Relaxed surfaces of CaSc2Rh3 (P4/mmm)

Miller indices refer to the conventional cell with roughly a = 3.2 Å, c = 10.2 Å. A slab's termination, or an adsorbate's site, needn't be the most stable one. Unless it was free, the lattice is the bulk crystal's, which may come from another functional.

A (001) slab with Ca beyond the crystal's formula (Ca2Rh3Sc2), relaxed in r2SCAN:
7
Lattice="3.2386 0 0 0 3.2386 0 0 0 25.0505" pbc="T T F"
Ca 0 0 7.591
Rh 1.619 1.619 9.388
Sc 0 0 10.907
Rh 1.619 1.619 12.525
Sc 0 0 14.143
Rh 1.619 1.619 15.663
Ca 0 0 17.459

A (001) slab with Ca2Rh beyond the crystal's formula (Ca3Rh4Sc2), relaxed in r2SCAN:
9
Lattice="3.2386 0 0 0 3.2386 0 0 0 28.2906" pbc="T T F"
Ca 0 0 7.412
Rh 1.619 1.619 9.157
Sc 0 0 10.741
Rh 1.619 1.619 12.213
Ca 0 0 14.145
Rh 1.619 1.619 16.078
Sc 0 0 17.549
Rh 1.619 1.619 19.133
Ca 0 0 20.879

A (001) slab with Ca3Rh2 beyond the crystal's formula (Ca4Rh5Sc2), relaxed in r2SCAN:
11
Lattice="3.2386 0 0 0 3.2386 0 0 0 31.8408" pbc="T T F"
Ca 0 0 7.41
Rh 1.619 1.619 9.028
Ca 0 0 10.89
Rh 1.619 1.619 12.845
Sc 0 0 14.294
Rh 1.619 1.619 15.92
Sc 0 0 17.547
Rh 1.619 1.619 18.996
Ca 0 0 20.951
Rh 1.619 1.619 22.813
Ca 0 0 24.431
